Relaxed structures from a DFT study of interstitial H near the interface of amorphous HfO2 on amorphous InGaZnO4

They can include metastable forms and reference structures, such as a clean host or a free molecule. Learned potentials proposed many of the starting structures, and made any amorphous part.

A periodic cell (Ga20HHf40In20O160Zn20, charge -1), relaxed in r2SCAN:
261
Lattice="11 0 0 0 11 0 0 0 26.3517" pbc="T T T"
O 7.879 1.051 0.049
O 6.056 8.386 0.092
In 1.723 9.305 0.247
O 4.378 5.691 0.411
O 5.177 0.071 0.46
Ga 0.846 4.329 0.717
O 3.443 8.257 0.654
In 9.535 2.143 0.917
O 10.344 5.572 0.854
Zn 5.231 2.015 1
O 0.222 7.934 1.125
O 7.61 9.788 1.528
Zn 6.97 7.479 1.583
O 7.168 5.413 1.697
In 4.849 9.561 1.831
O 0.734 10.281 1.844
In 1.867 1.037 1.921
In 9.684 9.549 1.871
O 0.721 2.827 1.972
O 1.833 5.36 1.973
Zn 7.259 0.585 2.117
O 3.646 2.156 2.191
Ga 8.988 5.506 2.23
In 3.645 6.587 2.181
O 6.616 2.407 2.344
O 8.778 7.458 2.286
Ga 0.671 6.771 2.5
O 9.218 3.654 2.637
O 9.25 0.836 2.659
O 5.358 7.738 2.772
O 3.195 10.443 2.814
Zn 2.966 3.778 2.918
Zn 6.205 4.189 2.957
O 2.013 7.821 3.142
O 5.834 10.838 3.447
O 4.508 4.921 3.46
O 10.453 5.93 3.629
Ga 1.626 9.61 3.595
Zn 4.222 0.932 3.712
In 0.095 3.836 3.8
Zn 8.168 2.441 3.869
O 10.332 9.272 3.929
O 1.205 0.603 4.091
O 7.673 5.967 4.517
In 9.111 7.598 4.528
In 10.169 0.352 4.615
O 1.991 4.01 4.585
In 5.796 7.144 4.737
Ga 6.788 10.364 4.927
O 6.756 3.288 4.982
O 3.697 6.849 5.034
O 7.266 8.635 5.019
O 10.164 2.622 5.192
O 8.134 0.67 5.25
O 3.731 1.714 5.389
O 2.088 9.449 5.455
In 3.651 4.81 5.578
Ga 7.279 4.795 5.897
Zn 5.406 2.209 6.049
In 2.005 0.634 6.093
Ga 3.025 8.048 6.206
O 5.659 5.591 6.342
O 5.972 0.077 6.457
O 9.895 7.54 6.489
O 10.939 10.728 6.516
Zn 0.384 8.799 6.782
Ga 10.601 3.072 6.94
O 4.744 8.507 6.886
Ga 7.724 1.013 7.103
O 0.077 4.787 7.381
O 8.365 4.857 7.384
O 1.805 7.464 7.44
O 0.974 1.934 7.61
O 3.27 4.482 7.61
Ga 9.75 6.104 7.586
Ga 4.842 10.187 7.61
O 6.459 2.331 7.675
Zn 5.597 6.951 7.747
O 9.178 2.167 7.779
O 3.104 10.785 7.754
Zn 1.723 5.62 8.073
O 8.397 10.624 8.134
In 10.375 0.412 8.454
O 7.279 7.162 8.686
O 0.584 9.568 8.889
In 7.818 3.494 8.985
Zn 1.997 2.297 9.153
Zn 5.5 1.573 9.324
Ga 4.197 4.533 9.271
O 4.555 6.427 9.311
O 10.307 6.674 9.323
In 7.711 9.068 9.257
Ga 2.345 10.04 9.282
O 5.552 10.595 9.307
O 3.907 2.662 9.594
O 3.586 8.854 9.957
O 6.058 4.401 10.068
O 2.371 5.415 10.077
Ga 10.949 8.308 10.096
O 7.171 1.921 10.252
O 2.234 0.466 10.399
O 10.113 0.929 10.441
O 9.194 3.937 10.511
Ga 3.142 7.106 10.538
In 6.376 6.485 10.573
O 9.325 8.978 10.666
Ga 9.68 5.68 10.764
O 1.336 2.805 10.94
Ga 4.98 9.676 10.891
O 6.52 8.653 10.999
O 1.421 7.892 11.137
In 8.292 0.558 11.311
Zn 0.645 0.566 11.585
In 3.284 1.969 11.618
Ga 1.671 4.476 11.627
O 8.227 6.373 11.644
Zn 6.49 3.052 11.84
O 5.251 1.376 11.942
O 4.527 6.861 11.948
O 0.021 5.287 11.952
O 3.456 4.052 12.13
In 9.809 3.182 12.417
H 5.165 0.651 12.591
In 8.635 8.394 12.612
O 0.27 9.928 12.595
O 4.575 9.851 12.683
O 7.948 2.103 12.892
Ga 4.458 5.304 12.919
Ga 1.045 8.309 13.004
O 8.083 10.456 13.049
O 10.784 1.549 13.214
O 6.145 4.503 13.16
O 2.629 1.001 13.347
Zn 5.543 8.33 13.389
O 2.019 6.681 13.501
O 10.407 7.479 13.465
O 1.187 3.9 13.604
Zn 7.753 5.731 13.667
O 7.19 7.572 13.81
Zn 10.237 10.722 13.947
O 9.396 4.561 13.991
Zn 3.296 10.309 14.136
Hf 0.229 5.684 14.154
Hf 1.414 2.116 14.476
Hf 7.446 0.95 14.634
O 1.914 8.888 14.706
O 4.265 5.527 14.762
O 5.669 2.245 15.072
O 4.683 8.282 15.187
Hf 3.001 7.121 15.287
Hf 5.677 4.223 15.39
O 8.979 10.865 15.422
O 0.676 0.313 15.539
O 8.44 2.341 15.731
O 7.347 5.191 15.669
O 6.099 10.825 15.717
O 2.883 2.613 15.853
O 0.091 2.794 15.946
O 1.649 5.633 15.861
O 10.191 5.999 15.929
O 3.384 10.72 16.06
Hf 9.185 4.253 16.197
Hf 4.524 1.27 16.523
Hf 10.014 1.151 16.594
Hf 5.804 9.032 16.721
Hf 1.31 9.737 16.713
O 7.496 8.078 16.904
O 2.391 7.866 17.128
O 10.799 8.263 17.114
O 5.388 4.254 17.33
Hf 1.767 3.359 17.48
Hf 0.585 6.409 17.453
O 10.881 4.332 17.666
O 5.048 7.377 17.814
O 10.483 10.597 17.841
O 5.847 1.453 18.041
O 8.294 4.609 17.958
Hf 6.734 6.096 18.121
Hf 9.028 8.761 18.122
O 9.326 1.978 18.313
O 3.469 2.281 18.27
O 2.254 10.271 18.341
O 5.116 9.886 18.508
O 1.026 1.974 18.648
O 2.109 5.148 18.563
O 7.966 10.413 18.568
Hf 3.536 8.495 18.998
Hf 5.22 3.209 19.152
O 8.103 7.181 19.169
Hf 9.817 3.778 19.309
O 10.576 6.128 19.316
Hf 6.303 0.234 19.744
Hf 9.656 0.42 19.654
Hf 2.551 0.844 19.681
O 5.825 5.301 19.674
O 1.651 7.773 19.676
O 9.962 8.915 19.969
O 6.844 2.503 20.164
O 4.555 1.261 20.37
Hf 1.375 5.767 20.378
O 8.615 4.781 20.528
O 0.506 0.159 20.606
O 4.261 7.582 20.625
O 2.996 9.918 20.601
O 0.417 4.033 20.72
O 9.681 2.205 20.774
O 4.162 3.822 20.782
O 8.095 0.169 20.931
Hf 9.245 6.691 20.897
Hf 0.776 9.116 21.036
O 2.262 1.994 21.381
O 5.975 9.908 21.434
Hf 4.668 5.714 21.579
Hf 7.542 3.531 21.744
O 0.149 7.017 21.747
O 7.894 7.819 21.848
Hf 0.373 2.24 21.884
O 2.545 5.935 21.981
Hf 4.173 9.219 22.246
Hf 4.122 2.326 22.318
O 6.506 5.194 22.268
Hf 7.893 9.768 22.396
O 2.069 8.684 22.592
O 10.066 9.542 22.56
O 4.02 0.216 22.833
O 8.947 5.621 22.848
O 6.155 2.417 22.869
O 5.076 7.374 23.069
O 4.139 4.28 23.2
O 8.712 2.879 23.267
O 0.595 0.805 23.445
O 0.402 3.395 23.52
Hf 1.518 6.96 23.456
Hf 7.246 6.711 23.554
O 8.507 0.097 24.01
O 7.242 8.753 24.107
O 3.252 2.112 24.288
Hf 9.67 4.421 24.361
Hf 10.389 10.403 24.378
O 3.961 9.255 24.492
O 6.11 0.303 24.562
Hf 7.301 1.992 24.587
O 0.086 6.014 24.596
O 2.944 6.33 24.691
Hf 4.112 0.23 24.867
O 5.89 5.83 24.869
O 0.606 8.616 24.884
Hf 1.185 2.046 25.005
Hf 3.975 4.332 25.168
O 8.485 6.35 25.24
Hf 4.581 7.408 25.303
O 8.198 3.623 25.597
O 5.545 3.051 25.721
Hf 7.259 10.022 25.791
O 10.785 0.782 25.914
O 10.716 3.315 25.915
Hf 10.147 7.262 25.876
O 9.291 9.238 25.907
O 2.231 3.684 25.996
O 2.37 0.376 26.102
Zn 6.797 4.81 26.264

A periodic cell (Ga20HHf40In20O160Zn20, charge +1), relaxed in HSE06:
261
Lattice="11 0 0 0 11 0 0 0 26.3517" pbc="T T T"
O 7.886 1.064 0.061
O 6.052 8.424 0.11
In 1.714 9.33 0.242
O 4.368 5.733 0.427
O 5.179 0.102 0.479
Ga 0.877 4.338 0.719
O 3.429 8.291 0.659
In 9.549 2.15 0.888
O 10.403 5.618 0.881
Zn 5.222 2.037 1
O 0.193 7.982 1.124
O 7.671 9.79 1.517
Zn 6.972 7.494 1.583
O 7.192 5.43 1.667
In 4.84 9.572 1.806
In 1.887 1.046 1.908
In 9.705 9.533 1.867
O 0.741 10.303 1.862
O 0.776 2.852 1.996
O 1.848 5.375 1.986
Zn 7.267 0.603 2.055
O 3.646 2.16 2.212
Ga 9.006 5.517 2.21
In 3.628 6.619 2.177
O 8.774 7.448 2.32
O 6.596 2.43 2.379
Ga 0.648 6.773 2.463
O 9.243 3.682 2.621
O 9.24 0.914 2.672
O 5.345 7.753 2.772
O 3.209 10.45 2.821
Zn 2.952 3.792 2.905
Zn 6.177 4.235 2.863
O 1.983 7.832 3.118
O 5.861 10.846 3.396
O 4.508 4.913 3.473
O 10.465 5.934 3.635
Ga 1.643 9.624 3.566
Zn 4.243 0.935 3.704
Zn 8.148 2.469 3.813
In 0.106 3.858 3.784
O 10.274 9.299 3.932
O 1.22 0.605 4.1
O 7.648 5.978 4.536
In 9.095 7.596 4.514
In 10.189 0.378 4.583
O 1.996 4.011 4.598
In 5.78 7.155 4.722
Ga 6.843 10.363 4.842
O 3.677 6.846 4.972
O 7.257 8.627 4.998
O 6.807 3.245 5.066
O 8.181 0.638 5.249
O 10.216 2.646 5.188
O 3.751 1.681 5.411
O 2.056 9.437 5.432
In 3.626 4.846 5.553
Ga 7.254 4.806 5.895
Zn 5.45 2.15 6.049
In 2.013 0.621 6.08
Ga 2.989 8.028 6.141
O 5.984 0.074 6.335
O 5.629 5.601 6.316
O 9.898 7.505 6.466
O 10.956 10.749 6.499
Zn 0.365 8.8 6.736
O 4.724 8.47 6.768
Ga 10.635 3.054 6.93
Ga 7.744 0.972 7.076
O 0.062 4.764 7.439
O 8.326 4.888 7.401
O 1.801 7.452 7.402
Ga 4.859 10.155 7.449
O 0.995 1.925 7.599
O 3.292 4.554 7.588
Ga 9.75 6.09 7.58
O 6.47 2.228 7.717
Zn 5.534 6.951 7.73
O 3.127 10.724 7.713
O 9.194 2.168 7.76
Zn 1.726 5.628 8.082
O 8.445 10.605 8.098
In 10.389 0.397 8.428
O 7.187 7.259 8.675
O 0.57 9.541 8.848
In 7.81 3.455 8.92
O 5.735 10.397 9.039
Zn 2.019 2.282 9.15
In 7.613 9.149 9.234
Ga 2.336 10.014 9.244
Ga 4.191 4.552 9.272
O 4.516 6.468 9.323
O 10.234 6.667 9.33
Zn 5.51 1.454 9.419
O 3.924 2.695 9.545
O 6.092 4.488 9.991
O 2.398 5.412 10.124
Ga 10.888 8.317 10.061
O 3.572 8.929 10.068
O 2.143 0.479 10.28
O 7.173 1.974 10.297
O 10.081 0.916 10.394
In 6.344 6.584 10.542
O 8.987 3.968 10.617
Ga 3.135 7.139 10.563
O 9.271 9.013 10.611
Ga 9.615 5.688 10.786
Ga 4.999 9.874 10.823
O 1.365 2.766 10.944
O 6.47 8.75 11.036
O 1.37 7.886 11.08
O 5.034 0.667 11.272
In 8.324 0.682 11.376
Zn 0.632 0.615 11.542
In 3.371 1.854 11.551
Ga 1.702 4.418 11.639
O 8.172 6.447 11.61
Zn 6.801 3.379 11.7
O 10.988 5.204 11.905
O 4.529 6.834 11.966
O 3.506 3.94 12.119
In 9.87 3.238 12.468
In 8.587 8.471 12.561
O 0.278 9.947 12.557
O 4.497 9.722 12.85
O 7.963 2.183 12.896
Ga 4.458 5.238 12.894
H 5.024 10.529 12.943
Ga 1.006 8.305 12.955
O 7.978 10.511 12.993
O 6.181 4.555 13.13
O 10.824 1.579 13.183
O 2.686 1.018 13.328
O 10.365 7.477 13.365
Zn 5.504 8.144 13.437
O 1.993 6.704 13.456
O 1.202 3.936 13.58
Zn 7.77 5.797 13.715
O 7.241 7.632 13.828
O 9.398 4.6 13.988
Zn 10.383 10.746 13.995
Hf 0.213 5.716 14.137
Zn 3.121 10.331 14.241
Hf 1.47 2.155 14.462
Hf 7.463 0.975 14.634
O 4.243 5.509 14.719
O 1.849 8.867 14.707
O 5.688 2.263 15.071
O 4.678 8.216 15.23
Hf 2.968 7.119 15.276
Hf 5.662 4.235 15.407
O 9.028 10.912 15.357
O 0.727 0.317 15.518
O 8.476 2.364 15.726
O 7.339 5.193 15.651
O 6.119 10.832 15.697
O 2.917 2.627 15.839
O 1.628 5.649 15.826
O 0.153 2.795 15.925
O 10.188 6.018 15.909
O 3.407 10.712 16.115
Hf 9.166 4.285 16.206
Hf 4.551 1.272 16.535
Hf 10.046 1.182 16.583
Hf 5.79 9.04 16.738
Hf 1.274 9.721 16.765
O 7.473 8.075 16.938
O 2.368 7.862 17.117
O 10.78 8.251 17.142
O 5.391 4.279 17.335
Hf 1.773 3.353 17.477
Hf 0.576 6.398 17.452
O 10.867 4.328 17.647
O 10.495 10.605 17.8
O 5.048 7.4 17.856
O 5.861 1.469 18.041
O 8.288 4.635 17.959
Hf 9.015 8.756 18.144
Hf 6.726 6.119 18.163
O 9.345 1.975 18.298
O 3.48 2.284 18.257
O 2.236 10.247 18.372
O 2.087 5.15 18.544
O 5.114 9.908 18.506
O 1.042 1.965 18.627
O 7.974 10.42 18.564
Hf 3.542 8.5 19.022
Hf 5.22 3.211 19.162
O 8.111 7.193 19.203
Hf 9.823 3.769 19.31
O 10.577 6.128 19.32
Hf 9.671 0.403 19.648
Hf 2.563 0.843 19.685
O 5.823 5.301 19.696
O 1.663 7.769 19.683
Hf 6.315 0.244 19.752
O 9.98 8.992 19.957
O 6.839 2.506 20.175
O 4.561 1.273 20.364
Hf 1.372 5.769 20.374
O 8.626 4.767 20.535
O 0.529 0.175 20.611
O 3.01 9.925 20.61
O 0.418 4.029 20.711
O 4.264 7.593 20.651
O 9.709 2.188 20.752
O 4.176 3.826 20.796
O 8.107 0.171 20.925
Hf 9.25 6.669 20.919
Hf 0.792 9.126 21.034
O 2.275 2.001 21.375
O 5.991 9.918 21.436
Hf 4.665 5.72 21.599
Hf 7.519 3.549 21.749
O 0.157 7.027 21.737
Hf 0.385 2.229 21.871
O 7.92 7.825 21.865
O 2.541 5.929 21.979
Hf 4.125 2.331 22.324
O 6.506 5.215 22.282
Hf 4.187 9.228 22.252
Hf 7.904 9.775 22.392
O 2.079 8.687 22.59
O 10.076 9.558 22.567
O 4.041 0.227 22.841
O 6.157 2.428 22.888
O 8.948 5.629 22.853
O 5.087 7.389 23.085
O 8.706 2.895 23.25
O 4.144 4.286 23.211
Hf 1.536 6.966 23.445
O 0.607 0.817 23.452
O 0.397 3.388 23.52
Hf 7.248 6.728 23.559
O 8.511 0.112 24.015
O 7.251 8.765 24.11
O 3.254 2.11 24.295
Hf 9.692 4.417 24.338
Hf 10.4 10.418 24.37
O 3.966 9.27 24.496
O 6.12 0.313 24.584
Hf 7.313 1.992 24.576
O 0.096 6.024 24.581
O 2.958 6.349 24.692
Hf 4.123 0.24 24.87
O 5.891 5.856 24.886
O 0.622 8.634 24.89
Hf 1.199 2.066 24.999
Hf 3.993 4.365 25.174
O 8.501 6.352 25.248
Hf 4.581 7.433 25.31
O 8.237 3.605 25.591
O 5.555 3.089 25.742
Hf 7.286 10.026 25.782
O 10.794 0.808 25.917
O 10.739 3.342 25.934
Hf 10.163 7.276 25.851
O 9.308 9.244 25.883
O 2.254 3.695 26.001
O 2.376 0.38 26.121
Zn 6.85 4.817 26.223

A periodic cell (Ga20HHf40In20O160Zn20, charge +1), relaxed in HSE06:
261
Lattice="11 0 0 0 11 0 0 0 26.3517" pbc="T T T"
O 7.884 1.062 0.062
O 6.051 8.421 0.105
In 1.712 9.33 0.242
O 4.371 5.724 0.419
O 5.18 0.098 0.485
Ga 0.874 4.333 0.719
O 3.427 8.288 0.654
In 9.545 2.143 0.884
O 10.403 5.615 0.879
Zn 5.218 2.033 0.995
O 0.193 7.976 1.129
O 7.665 9.788 1.519
Zn 6.966 7.478 1.566
O 7.186 5.418 1.665
In 4.841 9.566 1.807
In 1.882 1.042 1.906
In 9.699 9.518 1.864
O 0.736 10.298 1.867
O 0.775 2.848 1.998
O 1.847 5.37 1.987
Zn 7.256 0.59 2.073
O 3.641 2.161 2.212
Ga 9.004 5.513 2.204
In 3.622 6.617 2.153
O 8.763 7.44 2.319
O 6.582 2.418 2.381
Ga 0.647 6.769 2.469
O 9.244 3.679 2.61
O 9.226 0.922 2.685
O 5.338 7.74 2.758
O 3.205 10.445 2.816
Zn 2.956 3.793 2.912
Zn 6.173 4.225 2.867
O 1.987 7.824 3.124
O 5.855 10.829 3.429
O 4.51 4.929 3.486
O 10.461 5.928 3.634
Ga 1.647 9.617 3.569
Zn 4.24 0.93 3.694
Zn 8.154 2.465 3.795
In 0.102 3.852 3.784
O 10.256 9.289 3.93
O 1.207 0.594 4.103
O 7.65 5.957 4.531
In 9.08 7.589 4.514
In 10.172 0.362 4.583
O 1.993 4.014 4.6
In 5.778 7.111 4.693
Ga 6.807 10.337 4.893
O 6.815 3.24 5.043
O 3.689 6.861 5.021
O 7.228 8.599 5.018
O 10.206 2.638 5.186
O 8.163 0.609 5.265
O 3.751 1.671 5.402
O 2.049 9.434 5.441
In 3.613 4.853 5.568
Ga 7.257 4.79 5.899
Zn 5.453 2.15 6.007
In 2.004 0.615 6.074
Ga 3 8.049 6.184
O 5.631 5.582 6.319
O 5.98 0.063 6.409
O 9.891 7.499 6.461
O 10.925 10.732 6.501
Zn 0.36 8.789 6.729
O 4.707 8.512 6.845
Ga 10.631 3.048 6.926
Ga 7.74 0.986 7.073
O 0.062 4.756 7.431
O 8.325 4.889 7.406
O 1.784 7.44 7.405
Ga 4.831 10.183 7.55
O 0.988 1.912 7.59
O 3.273 4.482 7.592
Ga 9.755 6.087 7.579
O 6.482 2.283 7.674
Zn 5.555 6.964 7.707
O 3.091 10.76 7.726
O 9.19 2.167 7.765
Zn 1.727 5.614 8.088
O 8.391 10.636 8.151
In 10.371 0.383 8.425
O 7.181 7.288 8.683
In 7.816 3.463 8.933
O 0.566 9.553 8.861
Zn 2.025 2.278 9.126
O 5.603 10.538 9.192
Zn 5.516 1.52 9.292
Ga 4.2 4.553 9.259
O 4.51 6.447 9.261
O 10.228 6.656 9.33
In 7.593 9.169 9.281
Ga 2.33 10.017 9.26
O 3.95 2.665 9.579
O 6.093 4.482 9.977
O 3.588 8.904 9.987
O 2.392 5.408 10.091
Ga 10.894 8.306 10.062
O 2.197 0.48 10.323
O 7.112 1.958 10.296
O 10.088 0.92 10.385
In 6.321 6.589 10.541
Ga 3.143 7.133 10.53
O 8.969 3.957 10.638
O 9.28 9.005 10.611
Ga 9.593 5.687 10.787
O 1.364 2.8 10.899
O 6.474 8.764 11.028
Ga 4.926 9.806 10.979
O 1.384 7.885 11.068
In 8.329 0.703 11.367
Zn 0.634 0.594 11.538
O 5.078 0.704 11.62
In 3.316 1.938 11.559
Ga 1.68 4.454 11.622
O 8.156 6.449 11.61
Zn 6.805 3.391 11.705
O 10.976 5.222 11.898
O 4.533 6.78 11.87
O 3.472 3.981 12.131
H 4.973 0.373 12.526
In 9.881 3.25 12.501
O 0.282 9.938 12.549
In 8.609 8.469 12.564
O 4.338 9.555 12.752
O 7.963 2.189 12.887
Ga 4.458 5.269 12.891
Ga 1.044 8.312 12.951
O 8.008 10.518 12.982
O 6.173 4.556 13.132
O 10.826 1.565 13.163
O 2.707 1.055 13.325
O 2.006 6.695 13.443
O 10.386 7.488 13.366
Zn 5.545 8.319 13.489
O 1.155 3.918 13.57
Zn 7.746 5.816 13.723
O 7.236 7.658 13.824
O 9.388 4.624 13.992
Zn 10.367 10.738 13.98
Hf 0.221 5.73 14.14
Zn 3.243 10.305 14.161
Hf 1.463 2.137 14.472
Hf 7.455 0.971 14.63
O 4.258 5.532 14.717
O 1.86 8.869 14.709
O 5.676 2.263 15.059
Hf 2.988 7.145 15.266
O 4.702 8.241 15.289
Hf 5.661 4.239 15.402
O 9.014 10.903 15.353
O 0.706 0.328 15.503
O 8.465 2.363 15.716
O 7.34 5.195 15.657
O 6.119 10.836 15.707
O 2.905 2.645 15.838
O 1.64 5.675 15.816
O 0.13 2.798 15.925
O 10.197 6.02 15.915
O 3.372 10.748 16.057
Hf 9.178 4.283 16.201
Hf 4.543 1.273 16.523
Hf 10.031 1.174 16.575
Hf 1.311 9.738 16.73
Hf 5.837 9.042 16.769
O 7.511 8.053 16.934
O 2.399 7.869 17.12
O 10.809 8.261 17.13
O 5.389 4.275 17.33
Hf 0.596 6.411 17.447
Hf 1.774 3.357 17.482
O 10.88 4.336 17.648
O 10.504 10.609 17.795
O 5.086 7.408 17.884
O 5.86 1.468 18.036
O 8.302 4.627 17.957
Hf 9.044 8.753 18.137
Hf 6.747 6.116 18.163
O 9.345 1.973 18.294
O 3.481 2.281 18.252
O 2.264 10.261 18.35
O 2.101 5.154 18.543
O 5.116 9.917 18.512
O 7.975 10.406 18.548
O 1.043 1.978 18.642
Hf 3.552 8.502 19.015
Hf 5.224 3.209 19.154
O 8.128 7.191 19.205
Hf 9.833 3.763 19.304
O 10.588 6.138 19.317
Hf 9.684 0.398 19.64
Hf 6.322 0.25 19.745
Hf 2.567 0.844 19.68
O 5.838 5.292 19.695
O 1.672 7.772 19.678
O 9.994 9.002 19.954
O 6.843 2.5 20.17
O 4.564 1.272 20.363
Hf 1.378 5.771 20.369
O 8.638 4.761 20.534
O 0.54 0.174 20.608
O 3.007 9.922 20.607
O 9.719 2.182 20.746
O 0.423 4.033 20.713
O 4.269 7.594 20.652
O 4.18 3.826 20.79
O 8.115 0.163 20.913
Hf 9.258 6.664 20.916
Hf 0.806 9.127 21.03
O 2.28 2.001 21.376
O 5.995 9.922 21.436
Hf 4.671 5.718 21.591
Hf 7.52 3.55 21.742
O 0.164 7.029 21.736
Hf 0.391 2.23 21.867
O 7.927 7.825 21.862
O 2.547 5.93 21.976
Hf 4.192 9.227 22.247
Hf 4.128 2.33 22.319
O 6.512 5.216 22.28
Hf 7.908 9.774 22.386
O 2.085 8.686 22.593
O 10.078 9.559 22.568
O 4.041 0.227 22.84
O 6.162 2.426 22.885
O 8.953 5.63 22.853
O 5.091 7.39 23.084
O 8.71 2.895 23.241
O 4.148 4.284 23.205
Hf 1.539 6.963 23.439
O 0.608 0.816 23.452
O 0.4 3.386 23.521
Hf 7.254 6.729 23.557
O 8.511 0.114 24.014
O 7.256 8.767 24.108
O 3.256 2.112 24.296
Hf 9.695 4.414 24.333
Hf 10.401 10.416 24.368
O 3.971 9.27 24.493
O 6.119 0.314 24.587
Hf 7.32 1.988 24.569
O 0.1 6.022 24.579
O 2.96 6.345 24.688
Hf 4.123 0.238 24.867
O 5.896 5.856 24.882
O 0.622 8.634 24.891
Hf 1.199 2.065 24.998
Hf 3.99 4.359 25.166
O 8.504 6.356 25.248
Hf 4.583 7.43 25.298
O 8.236 3.603 25.583
O 5.553 3.089 25.742
Hf 10.167 7.272 25.848
Hf 7.286 10.026 25.782
O 10.796 0.805 25.92
O 10.737 3.338 25.933
O 9.309 9.243 25.888
O 2.252 3.694 26.001
O 2.377 0.378 26.122
Zn 6.842 4.805 26.219
